Relaxed structures from a DFT study of In on Zn's site at the coherent twin boundary on (111) in ZnSe (F-43m)

They can include metastable forms and reference structures, such as a clean host or a free molecule. Learned potentials proposed many of the starting structures, and made any amorphous part.

A guest at one site (InSe120Zn119, charge +1), relaxed in r2SCAN:
240
Lattice="12.0207 -6.9402 0 0 13.8803 0 0 0 32.7394" pbc="T T T"
Se 6.01 -3.47 2.432
Se 10.003 -3.462 2.422
Se 4.014 -0.004 2.427
Se 8.014 0.001 2.432
Se 2.004 3.478 2.427
Se 6.025 3.478 2.422
Se 10.019 3.47 2.432
Se 0 6.939 2.432
Se 4.008 6.939 2.432
Se 8.014 6.941 2.432
Se 12.014 6.936 2.427
Se 2.004 10.394 2.422
Zn 12.01 -4.62 3.169
Zn 6.021 -1.163 3.243
Zn 10.018 -1.15 3.242
Zn 4.018 2.32 3.169
Zn 8.02 2.31 3.242
Zn 12.015 2.31 3.242
Zn 2.004 5.795 3.243
Zn 6.011 5.79 3.242
Zn 10.007 5.778 3.243
Zn 4.013 9.25 3.242
Zn 8.009 9.25 3.242
Zn 2.004 12.711 3.169
Se 7.999 -4.619 5.704
Se 11.913 -4.564 5.665
Se 6.014 -1.159 5.707
Se 10.003 -1.148 5.704
Se 8.029 2.321 5.704
Se 4.116 2.376 5.665
Se 2.004 5.787 5.707
Se 6.025 5.792 5.704
Se 10.015 5.782 5.707
Se 0 9.237 5.704
Se 4.008 9.237 5.704
Se 2.004 12.598 5.665
Zn 8.016 -2.314 6.549
In 2.004 1.157 6.539
Zn 10.018 1.157 6.545
Zn 8.012 4.626 6.549
Zn 2.004 8.099 6.549
Zn 6.011 8.097 6.545
Zn 12.008 -2.241 6.561
Zn 6.08 1.132 6.561
Zn 11.965 4.579 6.561
Zn 4.02 4.699 6.561
Zn 9.948 8.072 6.561
Zn 4.063 11.52 6.561
Se 4.016 -2.318 9.005
Se 8.015 -2.314 9.001
Se 6.019 1.152 9.005
Se 10.018 1.157 8.998
Se 0 4.636 9.005
Se 4.007 4.636 9.005
Se 8.013 4.626 9.001
Se 12.013 4.622 9.005
Se 2.004 8.098 9.001
Se 6.011 8.097 8.998
Se 10.009 8.092 9.005
Se 2.004 1.157 9.131
Zn 6.019 -1.162 9.844
Zn 10.009 -1.149 9.837
Zn 8.025 2.317 9.837
Zn 12.019 2.302 9.837
Zn 2.004 5.794 9.844
Zn 6.02 5.791 9.837
Zn 10.009 5.778 9.844
Zn 4.009 9.242 9.837
Zn 8.003 9.258 9.837
Zn 11.96 -4.591 9.865
Zn 4.068 2.349 9.865
Zn 2.004 12.653 9.865
Se 8.013 -4.627 12.278
Se 12.016 -4.624 12.293
Se 6.013 -1.158 12.281
Se 10.017 -1.156 12.278
Se 4.012 2.316 12.293
Se 8.015 2.313 12.278
Se 2.004 5.786 12.281
Se 6.011 5.784 12.278
Se 10.015 5.782 12.281
Se 0 9.253 12.278
Se 4.008 9.253 12.278
Se 2.004 12.718 12.293
Zn 10.008 -3.464 13.113
Zn 4.014 -0.004 13.11
Zn 8.016 0.001 13.107
Zn 12.019 0.001 13.107
Zn 2.004 3.478 13.11
Zn 6.02 3.476 13.113
Zn 10.018 3.468 13.107
Zn 4.009 6.941 13.107
Zn 8.012 6.942 13.107
Zn 12.014 6.936 13.11
Zn 2.004 10.399 13.113
Zn 6.01 10.408 13.107
Se 6.01 -3.47 15.549
Se 8.014 0 15.549
Se 10.018 3.47 15.549
Se 0 6.94 15.549
Se 4.007 6.94 15.549
Se 8.014 6.94 15.549
Se 10.016 -3.469 15.553
Se 0 0 15.55
Se 4.007 0 15.55
Se 2.004 3.47 15.55
Se 6.012 3.471 15.553
Se 2.004 10.408 15.553
Zn 10.016 -5.784 16.372
Zn 4.008 -2.315 16.372
Zn 8.012 -2.312 16.373
Zn 2.004 1.157 16.372
Zn 6.012 1.157 16.372
Zn 10.017 1.157 16.372
Zn 0 4.628 16.372
Zn 4.008 4.628 16.372
Zn 8.016 4.628 16.373
Zn 2.004 8.094 16.373
Zn 6.011 8.097 16.372
Zn 0 11.566 16.372
Se 10.017 -5.784 18.818
Se 4.007 -2.313 18.818
Se 8.013 -2.313 18.819
Se 2.004 1.157 18.817
Se 6.011 1.157 18.818
Se 10.017 1.157 18.818
Se 0 4.627 18.818
Se 4.007 4.627 18.818
Se 8.015 4.627 18.819
Se 2.004 8.096 18.819
Se 6.011 8.097 18.818
Se 0 11.567 18.818
Zn 8.014 -4.627 19.636
Zn 2.004 -1.157 19.635
Zn 6.01 -1.157 19.636
Zn 10.017 -1.157 19.636
Zn 0 2.313 19.635
Zn 4.007 2.313 19.635
Zn 8.014 2.313 19.636
Zn 2.004 5.783 19.636
Zn 6.011 5.783 19.636
Zn 10.018 5.784 19.636
Zn 0 9.253 19.636
Zn 4.007 9.253 19.636
Se 8.014 -4.627 22.085
Se 2.004 -1.157 22.085
Se 6.01 -1.157 22.085
Se 10.017 -1.157 22.085
Se 0 2.313 22.085
Se 4.007 2.313 22.085
Se 8.014 2.313 22.085
Se 2.004 5.783 22.085
Se 6.01 5.783 22.085
Se 10.017 5.783 22.085
Se 0 9.253 22.085
Se 4.007 9.253 22.085
Zn 6.01 -3.47 22.904
Zn 10.017 -3.47 22.904
Zn 0 0 22.904
Zn 4.007 0 22.904
Zn 8.014 0 22.904
Zn 2.003 3.47 22.904
Zn 6.01 3.47 22.904
Zn 10.017 3.47 22.904
Zn 0 6.94 22.904
Zn 4.007 6.94 22.904
Zn 8.014 6.94 22.904
Zn 2.004 10.41 22.904
Se 6.01 -3.47 25.364
Se 10.017 -3.47 25.364
Se 0 0 25.363
Se 4.007 0 25.363
Se 8.014 0 25.364
Se 2.004 3.47 25.363
Se 6.011 3.47 25.364
Se 10.017 3.47 25.364
Se 0 6.94 25.364
Se 4.007 6.94 25.364
Se 8.014 6.94 25.364
Se 2.004 10.41 25.364
Zn 8.014 -4.627 26.175
Zn 2.004 -1.157 26.175
Zn 6.01 -1.157 26.174
Zn 10.017 -1.157 26.175
Zn 0 2.313 26.175
Zn 4.007 2.313 26.175
Zn 8.014 2.313 26.175
Zn 2.004 5.783 26.174
Zn 6.011 5.784 26.175
Zn 10.018 5.783 26.174
Zn 0 9.253 26.175
Zn 4.007 9.253 26.175
Se 8.013 -4.627 28.632
Se 2.004 -1.157 28.633
Se 6.01 -1.156 28.631
Se 10.017 -1.156 28.632
Se 0 2.313 28.633
Se 4.007 2.313 28.633
Se 8.015 2.313 28.632
Se 2.004 5.782 28.631
Se 6.011 5.784 28.632
Se 10.018 5.784 28.631
Se 0 9.253 28.632
Se 4.007 9.253 28.632
Zn 10.017 -5.783 29.437
Zn 4.007 -2.314 29.437
Zn 8.013 -2.313 29.436
Zn 2.004 1.157 29.437
Zn 6.011 1.157 29.436
Zn 10.017 1.157 29.44
Zn 0 4.627 29.437
Zn 4.007 4.627 29.437
Zn 8.015 4.627 29.436
Zn 2.004 8.095 29.436
Zn 6.011 8.097 29.44
Zn 0 11.566 29.437
Se 10.016 -5.782 31.899
Se 8.01 -2.311 31.898
Se 12.019 -2.313 31.899
Se 2.004 1.157 31.901
Se 6.012 1.158 31.899
Se 10.017 1.157 31.902
Se 4.009 4.628 31.899
Se 8.018 4.629 31.898
Se 2.004 8.092 31.898
Se 6.011 8.097 31.902
Se 0 11.565 31.899
Se 4.007 11.565 31.899
Zn 6.01 -3.471 32.706
Zn 10.012 -3.467 32.695
Zn 4.01 -0.001 32.694
Zn 8.015 0.001 32.706
Zn 2.004 3.473 32.694
Zn 6.016 3.473 32.695
Zn 10.018 3.469 32.706
Zn 0 6.94 32.706
Zn 4.008 6.94 32.706
Zn 8.014 6.941 32.706
Zn 12.018 6.939 32.694
Zn 2.004 10.404 32.695

A guest at one site (InSe120Zn119, charge +1), relaxed in r2SCAN:
240
Lattice="12.0207 -6.9402 0 0 13.8803 0 0 0 32.7394" pbc="T T T"
Se 10.014 -3.468 2.429
Se 0 0 2.432
Se 4.007 -0.001 2.435
Se 8.014 0 2.432
Se 12.017 0.001 2.429
Se 2.003 3.47 2.435
Se 6.011 3.47 2.435
Se 10.02 3.472 2.429
Se 4.007 6.94 2.432
Se 8.017 6.942 2.429
Se 2.004 10.406 2.429
Se 6.01 10.407 2.429
Zn 8.014 -4.627 3.236
Zn 12.015 -4.626 3.228
Zn 6.012 -1.162 3.228
Zn 10.017 -1.157 3.237
Zn 4.007 2.313 3.228
Zn 8.02 2.314 3.228
Zn 2 5.788 3.228
Zn 6.014 5.788 3.228
Zn 10.018 5.784 3.237
Zn 0 9.253 3.236
Zn 4.007 9.253 3.237
Zn 2.002 12.718 3.228
Se 8.014 -4.627 5.7
Se 12.008 -4.622 5.695
Se 6.012 -1.17 5.695
Se 10.016 -1.156 5.702
Se 4.007 2.313 5.711
Se 8.026 2.319 5.695
Se 1.992 5.791 5.695
Se 6.021 5.792 5.695
Se 10.018 5.784 5.702
Se 0 9.253 5.7
Se 4.007 9.252 5.702
Se 2.002 12.71 5.695
Zn 1.986 1.146 6.448
Zn 6.028 1.147 6.448
Zn 4.007 4.647 6.448
Zn 8.02 -2.318 6.518
Zn 12.016 -2.311 6.516
Zn 10.024 1.154 6.518
Zn 8.018 4.629 6.515
Zn 12.015 4.622 6.518
Zn 2.002 8.104 6.518
Zn 6.012 8.104 6.518
Zn 10.01 8.094 6.518
Zn 4.007 11.562 6.515
Se 8.027 -2.323 8.986
Se 12.016 -2.311 8.986
Se 1.893 1.093 8.951
Se 6.12 1.093 8.951
Se 10.032 1.15 8.986
Se 8.018 4.63 8.986
Se 12.007 4.617 8.986
Se 4.007 4.754 8.951
Se 2.002 8.113 8.986
Se 6.012 8.113 8.986
Se 10.002 8.09 8.986
Se 4.007 11.562 8.986
Zn 8.014 -4.627 9.825
Zn 11.95 -4.598 9.84
Zn 6.02 -1.232 9.841
Zn 10.013 -1.155 9.826
In 4.007 2.313 9.814
Zn 8.084 2.342 9.84
Zn 1.944 5.83 9.841
Zn 6.07 5.83 9.84
Zn 10.021 5.785 9.827
Zn 4.007 9.249 9.826
Zn 0 9.253 9.825
Zn 1.993 12.648 9.84
Se 8.014 -4.627 12.272
Se 12.012 -4.63 12.278
Se 6.017 -1.163 12.278
Se 10.019 -1.158 12.272
Se 8.022 2.31 12.278
Se 2.001 5.792 12.278
Se 6.012 5.792 12.278
Se 10.015 5.782 12.272
Se 0 9.254 12.272
Se 4.007 9.255 12.272
Se 1.997 12.718 12.278
Se 4.007 2.314 12.403
Zn 10.006 -3.466 13.11
Zn 4.007 -0.071 13.138
Zn 8.023 -0.006 13.11
Zn 12.011 0.007 13.11
Zn 1.942 3.505 13.138
Zn 6.072 3.506 13.139
Zn 10.028 3.474 13.11
Zn 8.023 6.947 13.11
Zn 12.011 6.934 13.11
Zn 4.007 6.951 13.11
Zn 2.002 10.399 13.11
Zn 6.012 10.398 13.11
Se 8.016 -0.001 15.549
Se 4.007 6.942 15.549
Se 12.019 6.939 15.549
Se 6.011 -3.471 15.551
Se 10.016 -3.47 15.551
Se 4.007 -0.005 15.567
Se 1.999 3.473 15.567
Se 6.015 3.473 15.567
Se 10.018 3.47 15.551
Se -0.001 6.941 15.551
Se 8.015 6.941 15.551
Se 2.003 10.409 15.551
Zn 10.016 -5.782 16.378
Zn 8.013 -2.315 16.378
Zn 12.011 -2.308 16.386
Zn 1.996 1.153 16.382
Zn 6.018 1.152 16.382
Zn 10.018 1.158 16.378
Zn 4.007 4.635 16.382
Zn 8.024 4.632 16.386
Zn 2.002 8.097 16.378
Zn 6.012 8.097 16.378
Zn 0.001 11.566 16.378
Zn 4.007 11.555 16.386
Se 10.018 -5.783 18.821
Se 8.014 -2.314 18.821
Se 12.019 -2.313 18.826
Se 2.003 1.156 18.823
Se 6.011 1.156 18.823
Se 10.017 1.157 18.821
Se 4.007 4.627 18.823
Se 8.016 4.628 18.826
Se 2.004 8.096 18.821
Se 6.011 8.096 18.821
Se 0 11.567 18.821
Se 4.007 11.565 18.826
Zn 8.014 -4.627 19.643
Zn 6.011 -1.158 19.645
Zn 10.015 -1.156 19.645
Zn -0.001 2.313 19.645
Zn 4.007 2.313 19.644
Zn 8.015 2.313 19.645
Zn 2.003 5.784 19.645
Zn 6.011 5.784 19.645
Zn 10.02 5.785 19.645
Zn 0 9.253 19.643
Zn 4.007 9.251 19.645
Zn 2.003 12.722 19.645
Se 8.014 -4.627 22.088
Se 2.004 -1.157 22.09
Se 6.011 -1.157 22.09
Se 10.017 -1.157 22.09
Se 0 2.313 22.09
Se 4.007 2.313 22.089
Se 8.014 2.313 22.09
Se 2.004 5.783 22.09
Se 6.011 5.783 22.09
Se 10.018 5.784 22.09
Se 0 9.253 22.088
Se 4.007 9.253 22.09
Zn 6.011 -3.471 22.913
Zn 10.017 -3.47 22.913
Zn 0.001 0 22.914
Zn 4.007 0 22.913
Zn 8.014 0 22.914
Zn 2.004 3.47 22.913
Zn 6.011 3.47 22.913
Zn 10.018 3.47 22.913
Zn 0 6.94 22.913
Zn 4.007 6.94 22.914
Zn 8.014 6.94 22.913
Zn 2.003 10.41 22.913
Se 6.011 -3.47 25.368
Se 10.018 -3.47 25.368
Se 0 0 25.369
Se 4.007 0 25.368
Se 8.014 0 25.369
Se 2.004 3.47 25.368
Se 6.01 3.47 25.368
Se 10.017 3.47 25.368
Se 0 6.94 25.368
Se 4.007 6.94 25.369
Se 8.014 6.94 25.368
Se 2.004 10.41 25.368
Zn 8.014 -4.627 26.183
Zn 2.004 -1.157 26.183
Zn 6.01 -1.157 26.183
Zn 10.018 -1.157 26.183
Zn 0 2.313 26.183
Zn 4.007 2.313 26.184
Zn 8.014 2.313 26.183
Zn 2.004 5.783 26.183
Zn 6.011 5.783 26.183
Zn 10.017 5.783 26.183
Zn 0 9.253 26.183
Zn 4.007 9.254 26.183
Se 8.014 -4.627 28.636
Se 2.004 -1.157 28.636
Se 6.01 -1.157 28.636
Se 10.018 -1.157 28.636
Se 0.001 2.313 28.636
Se 4.007 2.313 28.637
Se 8.014 2.313 28.636
Se 2.004 5.783 28.636
Se 6.01 5.783 28.636
Se 10.017 5.783 28.636
Se 0 9.253 28.636
Se 4.007 9.254 28.636
Zn 10.018 -5.784 29.445
Zn 4.007 -2.313 29.446
Zn 8.014 -2.313 29.445
Zn 2.004 1.157 29.446
Zn 6.01 1.157 29.446
Zn 10.017 1.156 29.445
Zn 0.001 4.626 29.446
Zn 4.007 4.626 29.446
Zn 8.014 4.626 29.446
Zn 2.004 8.097 29.445
Zn 6.01 8.097 29.445
Zn 0 11.567 29.445
Se 10.018 -5.783 31.902
Se 4.007 -2.313 31.904
Se 8.013 -2.313 31.902
Se 2.004 1.157 31.904
Se 6.01 1.157 31.905
Se 10.017 1.157 31.902
Se 0.001 4.626 31.904
Se 4.007 4.627 31.905
Se 8.013 4.626 31.904
Se 2.003 8.096 31.902
Se 6.01 8.096 31.902
Se 0.001 11.567 31.902
Zn 6.01 -3.471 32.707
Zn 10.017 -3.47 32.707
Zn 0 0 32.709
Zn 4.007 0 32.71
Zn 8.014 0 32.709
Zn 2.004 3.47 32.71
Zn 6.01 3.47 32.71
Zn 10.018 3.47 32.707
Zn -0.001 6.94 32.707
Zn 4.007 6.941 32.709
Zn 8.015 6.94 32.707
Zn 2.004 10.409 32.707

A guest at one site (InSe120Zn119, charge +1), relaxed in r2SCAN:
240
Lattice="12.0207 -6.9402 0 0 13.8803 0 0 0 32.7394" pbc="T T T"
Se 10.003 -3.463 2.432
Se 4.007 -0.126 2.393
Se 8.019 -0.003 2.434
Se 12.008 0.009 2.433
Se 1.894 3.533 2.392
Se 6.12 3.533 2.393
Se 10.032 3.477 2.433
Se 4.007 6.947 2.434
Se 8.027 6.949 2.433
Se 12.016 6.937 2.434
Se 2.002 10.395 2.433
Se 6.012 10.394 2.433
Zn 11.952 -4.654 3.284
Zn 8.014 -4.627 3.269
Zn 6.069 -1.202 3.284
Zn 10.021 -1.159 3.272
In 4.007 2.314 3.26
Zn 8.083 2.286 3.284
Zn 10.014 5.781 3.272
Zn 1.993 5.857 3.284
Zn 6.021 5.858 3.284
Zn 0 9.253 3.269
Zn 4.007 9.258 3.272
Zn 1.944 12.678 3.284
Se 8.014 -4.627 5.716
Se 12.013 -4.623 5.722
Se 6.012 -1.165 5.722
Se 10.016 -1.156 5.718
Se 8.022 2.317 5.722
Se 1.997 5.789 5.722
Se 6.018 5.789 5.722
Se 10.019 5.784 5.718
Se 0 9.254 5.716
Se 4.007 9.252 5.719
Se 2.003 12.715 5.722
Se 4.007 2.313 5.847
Zn 8.022 -2.321 6.559
Zn 12.011 -2.308 6.562
Zn 1.942 1.121 6.588
Zn 6.072 1.121 6.588
Zn 10.028 1.153 6.559
Zn 8.024 4.632 6.562
Zn 12.013 4.619 6.559
Zn 4.007 4.698 6.588
Zn 2.001 8.108 6.559
Zn 6.013 8.108 6.559
Zn 10.007 8.093 6.559
Zn 4.007 11.556 6.562
Se 4.007 -2.313 9.007
Se 8.016 -2.314 9.006
Se 1.998 1.153 9.022
Se 6.016 1.154 9.022
Se 10.019 1.156 9.006
Se 0 4.627 9.007
Se 4.007 4.633 9.022
Se 8.014 4.627 9.007
Se 12.019 4.626 9.006
Se 2.003 8.099 9.006
Se 6.011 8.099 9.006
Se 10.016 8.096 9.006
Zn 8.014 -4.627 9.836
Zn 12.011 -4.624 9.841
Zn 6.013 -1.166 9.841
Zn 10.017 -1.156 9.836
Zn 4.007 2.313 9.838
Zn 8.023 2.316 9.841
Zn 1.997 5.79 9.841
Zn 6.017 5.79 9.841
Zn 10.018 5.784 9.836
Zn 0 9.254 9.836
Zn 4.007 9.253 9.836
Zn 2.001 12.714 9.841
Se 8.014 -4.627 12.278
Se 12.019 -4.626 12.281
Se 6.011 -1.158 12.281
Se 10.018 -1.157 12.277
Se 4.007 2.313 12.278
Se 8.016 2.314 12.281
Se 2.003 5.785 12.281
Se 6.012 5.785 12.281
Se 10.017 5.783 12.277
Se 0 9.254 12.278
Se 4.007 9.254 12.277
Se 2.003 12.722 12.281
Zn 10.016 -3.469 13.101
Zn -0.001 -0.001 13.101
Zn 4.007 -0.001 13.1
Zn 8.015 -0.001 13.101
Zn 12.019 0.001 13.101
Zn 2.003 3.471 13.1
Zn 6.012 3.471 13.1
Zn 10.019 3.471 13.101
Zn 4.007 6.941 13.101
Zn 8.016 6.941 13.101
Zn 2.004 10.408 13.101
Zn 6.011 10.408 13.102
Se 6.011 -3.47 15.547
Se 10.017 -3.47 15.547
Se 0 0 15.546
Se 4.007 0 15.546
Se 8.014 0 15.546
Se 2.004 3.47 15.546
Se 6.01 3.47 15.546
Se 10.018 3.47 15.547
Se 0 6.94 15.547
Se 4.007 6.94 15.546
Se 8.014 6.94 15.547
Se 2.004 10.41 15.547
Zn 10.018 -5.783 16.364
Zn 4.007 -2.313 16.364
Zn 8.014 -2.313 16.364
Zn 2.003 1.157 16.364
Zn 6.011 1.157 16.364
Zn 10.017 1.157 16.364
Zn 0 4.627 16.364
Zn 4.007 4.627 16.364
Zn 8.014 4.627 16.364
Zn 2.004 8.097 16.364
Zn 6.011 8.097 16.364
Zn 0 11.567 16.364
Se 10.018 -5.783 18.814
Se 4.007 -2.313 18.813
Se 8.014 -2.313 18.814
Se 2.004 1.157 18.813
Se 6.01 1.157 18.813
Se 10.017 1.157 18.814
Se 0 4.627 18.813
Se 4.007 4.627 18.813
Se 8.014 4.627 18.813
Se 2.004 8.097 18.814
Se 6.011 8.097 18.814
Se 0 11.567 18.814
Zn 8.014 -4.627 19.627
Zn 2.004 -1.157 19.627
Zn 6.01 -1.157 19.627
Zn 10.017 -1.157 19.627
Zn 0 2.313 19.627
Zn 4.007 2.313 19.627
Zn 8.014 2.313 19.627
Zn 2.004 5.783 19.627
Zn 6.011 5.783 19.627
Zn 10.017 5.783 19.627
Zn 0 9.253 19.627
Zn 4.007 9.254 19.627
Se 8.014 -4.627 22.08
Se 2.004 -1.157 22.08
Se 6.01 -1.157 22.08
Se 10.017 -1.157 22.08
Se 0 2.314 22.08
Se 4.007 2.313 22.08
Se 8.014 2.314 22.08
Se 2.003 5.783 22.08
Se 6.011 5.783 22.08
Se 10.017 5.783 22.08
Se 0 9.253 22.08
Se 4.007 9.253 22.08
Zn 6.011 -3.47 22.895
Zn 10.017 -3.47 22.895
Zn 0 0 22.894
Zn 4.007 0 22.895
Zn 8.014 0 22.894
Zn 2.004 3.47 22.895
Zn 6.01 3.47 22.895
Zn 10.018 3.47 22.895
Zn 0 6.94 22.895
Zn 4.007 6.94 22.894
Zn 8.014 6.94 22.895
Zn 2.004 10.41 22.895
Se 6.011 -3.471 25.359
Se 10.017 -3.47 25.359
Se 0.001 0 25.358
Se 4.007 0 25.359
Se 8.013 0 25.358
Se 2.004 3.47 25.359
Se 6.011 3.47 25.359
Se 10.018 3.47 25.359
Se 0 6.94 25.359
Se 4.007 6.939 25.358
Se 8.014 6.941 25.359
Se 2.003 10.41 25.359
Zn 8.014 -4.627 26.168
Zn 2.003 -1.157 26.165
Zn 6.011 -1.157 26.165
Zn 10.016 -1.156 26.165
Zn 0 2.313 26.165
Zn 4.007 2.313 26.165
Zn 8.015 2.313 26.165
Zn 2.003 5.784 26.165
Zn 6.011 5.784 26.165
Zn 10.019 5.784 26.165
Zn 0 9.254 26.168
Zn 4.007 9.252 26.165
Se 8.014 -4.627 28.629
Se 12.019 -4.626 28.627
Se 6.01 -1.159 28.627
Se 10.013 -1.154 28.625
Se 4.007 2.313 28.628
Se 8.016 2.314 28.627
Se 2.002 5.784 28.627
Se 6.012 5.784 28.627
Se 10.022 5.786 28.625
Se 4.007 9.248 28.625
Se 0 9.254 28.629
Se 2.004 12.722 28.627
Zn 10.017 -5.783 29.434
Zn 8.014 -2.314 29.434
Zn 12.015 -2.31 29.423
Zn 2.001 1.155 29.421
Zn 6.013 1.155 29.421
Zn 10.018 1.157 29.434
Zn 4.007 4.63 29.422
Zn 8.019 4.63 29.423
Zn 2.003 8.097 29.434
Zn 6.011 8.097 29.434
Zn 0 11.566 29.434
Zn 4.007 11.561 29.422
Se 10.017 -5.783 31.899
Se 8.013 -2.314 31.899
Se 12.006 -2.305 31.889
Se 1.997 1.153 31.894
Se 6.017 1.153 31.894
Se 10.017 1.158 31.899
Se 4.007 4.635 31.894
Se 8.029 4.635 31.889
Se 2.003 8.096 31.899
Se 6.011 8.096 31.899
Se 4.007 11.55 31.889
Se 0.001 11.567 31.899
Zn 4.007 -0.013 32.636
Zn 1.992 3.477 32.636
Zn 6.022 3.477 32.636
Zn 6.016 -3.473 32.71
Zn 10.012 -3.473 32.71
Zn 8.024 -0.006 32.709
Zn 10.023 3.467 32.71
Zn 0 6.947 32.71
Zn 8.014 6.946 32.71
Zn 12.011 6.934 32.708
Zn 4.007 6.952 32.709
Zn 1.998 10.407 32.71
